Relaxed structures: P63/m Si3N4(10-10) on P-3m1 SrMg2Sb2(10-11)

4 cells of Si3N4(10-10) on 2 of SrMg2Sb2(10-11), with [1-21-6] along [2-1-1-3]; the film is strained by −1.3% and −4.5% in the plane and +2.1% along its normal. The learned potential PET-MAD placed the film on the substrate, for up to three pairs of terminations. DFT then relaxed up to 6 Å on each side of the interface, with the rest of the substrate held and the rest of the film rigid, and the same atoms of each slab alone.

The strained slab of P63/m Si3N4(10-10) alone (96 N and 72 Si atoms), relaxed in r2SCAN+rVV10:
168
Lattice="2.3568 8.8251 0 -9.4272 0 0 0 0 32" pbc="T T F"
N -6.186 0.119 6.901
N -7.952 2.329 6.893
N -0.294 4.531 6.901
N -2.06 6.742 6.892
N -0.761 0.789 7.026
N -2.561 3.038 7.032
Si -8.207 3.935 7.014
N -4.296 5.201 7.026
N -6.096 7.451 7.032
Si -2.316 8.348 7.013
N -3.47 0.468 7.535
N -7.005 4.88 7.535
Si -6.582 1.617 7.553
Si -0.69 6.03 7.553
N -5.291 2.629 7.66
N 0.601 7.042 7.66
Si -3.634 2.166 7.86
Si -5.383 4.349 7.859
Si -7.169 6.579 7.86
Si 0.509 8.761 7.859
Si 0.311 1.509 7.968
Si -1.402 3.619 7.965
Si -3.224 5.921 7.969
Si -4.937 8.032 7.965
N -7.707 0.758 8.902
N -1.814 5.17 8.902
N -0.272 2.789 9.029
N -3.807 7.202 9.029
N -1.643 0.108 9.586
N -3.392 2.317 9.585
N -5.178 4.521 9.586
N -6.928 6.729 9.585
Si -2.432 1.28 10.523
Si -4.212 3.479 10.513
Si -5.967 5.693 10.523
Si 1.681 7.891 10.513
Si -7.678 0.805 10.736
Si -0.055 2.983 10.745
Si -1.786 5.218 10.736
Si -3.59 7.395 10.744
N -6.152 0.208 11.209
N -7.925 2.422 11.207
N -0.261 4.621 11.209
N -2.033 6.835 11.207
N -1.294 2.083 11.516
N -3.049 4.301 11.471
N -4.829 6.496 11.516
N -6.584 8.713 11.471
N -3.46 0.516 11.649
N -5.227 2.721 11.648
N -6.995 4.929 11.649
N 0.665 7.134 11.648
Si -4.98 1.113 12.101
Si -6.748 3.319 12.101
Si 0.912 5.526 12.101
Si -0.856 7.732 12.101
Si -1.498 1.916 13.209
Si -3.265 4.122 13.209
Si -5.033 6.329 13.209
Si -6.8 8.535 13.209
N -1.234 0.32 13.737
N -3.001 2.526 13.737
N -4.769 4.733 13.737
N -6.537 6.939 13.737
N -5.157 0.972 13.809
N -6.925 3.178 13.809
N 0.735 5.384 13.809
N -1.033 7.59 13.809
N -7.936 0.633 13.979
N -0.277 2.839 13.979
N -2.044 5.045 13.979
N -3.812 7.252 13.979
Si -6.42 0.033 14.476
Si -8.188 2.239 14.476
Si -0.528 4.445 14.476
Si -2.296 6.651 14.476
Si -4.05 1.757 14.854
Si -5.817 3.963 14.854
Si -7.585 6.17 14.854
Si 0.075 8.376 14.854
N -3.125 0.688 15.829
N -4.893 2.894 15.829
N -6.66 5.1 15.829
N 0.999 7.306 15.829
N -6.297 0.134 16.201
N -8.065 2.34 16.201
N -0.405 4.547 16.201
N -2.173 6.753 16.201
Si -7.14 1.27 17.176
Si 0.519 3.476 17.176
Si -1.248 5.683 17.176
Si -3.016 7.889 17.176
Si -3.002 0.788 17.553
Si -4.77 2.994 17.553
Si -6.537 5.2 17.553
Si 1.122 7.407 17.553
N -1.485 0.187 18.051
N -3.253 2.393 18.051
N -5.021 4.6 18.051
N -6.788 6.806 18.051
N -6.033 2.055 18.221
N -7.8 4.261 18.221
N -0.141 6.467 18.221
N -1.908 8.674 18.221
N -8.191 0.501 18.29
N -0.531 2.708 18.29
N -2.299 4.914 18.29
N -4.067 7.12 18.29
Si -0.267 1.113 18.821
Si -2.034 3.319 18.821
Si -3.802 5.526 18.821
Si -5.57 7.732 18.821
Si -6.211 1.916 19.929
Si -7.979 4.122 19.929
Si -0.319 6.329 19.929
Si -2.087 8.535 19.929
N -5.952 0.316 20.425
N -7.72 2.522 20.425
N -0.06 4.729 20.425
N -1.828 6.935 20.425
N -0.457 0.96 20.539
N -2.225 3.167 20.539
N -3.993 5.373 20.539
N -5.76 7.579 20.539
N -3.244 0.627 20.742
N -5.012 2.834 20.742
N -6.779 5.04 20.742
N 0.88 7.246 20.742
Si -1.724 0.033 21.226
Si -3.491 2.239 21.226
Si -5.259 4.445 21.226
Si -7.026 6.651 21.226
Si -8.75 1.758 21.543
Si -1.091 3.965 21.543
Si -2.858 6.171 21.543
Si -4.626 8.377 21.543
N -7.794 0.713 22.504
N -0.135 2.919 22.504
N -1.903 5.125 22.504
N -3.67 7.331 22.504
N -1.636 0.122 22.973
N -3.404 2.329 22.973
N -5.172 4.535 22.973
N -6.939 6.741 22.973
Si -2.26 1.437 23.946
Si -4.028 3.644 23.946
Si -5.796 5.85 23.946
Si 1.864 8.056 23.946
Si -7.745 0.742 24.243
Si -0.085 2.948 24.243
Si -1.853 5.154 24.243
Si -3.621 7.361 24.243
N -6.143 0.215 24.665
N -7.91 2.421 24.665
N -0.251 4.627 24.665
N -2.018 6.833 24.665
Si -4.905 1.188 24.968
N -1.222 2.089 24.997
Si -6.673 3.394 24.968
N -2.989 4.295 24.997
Si 0.987 5.6 24.968
N -4.757 6.501 24.997
Si -0.781 7.807 24.968
N -6.524 8.707 24.997
N -3.389 0.591 25.079
N -5.156 2.797 25.079
N -6.924 5.003 25.079
N 0.736 7.21 25.079
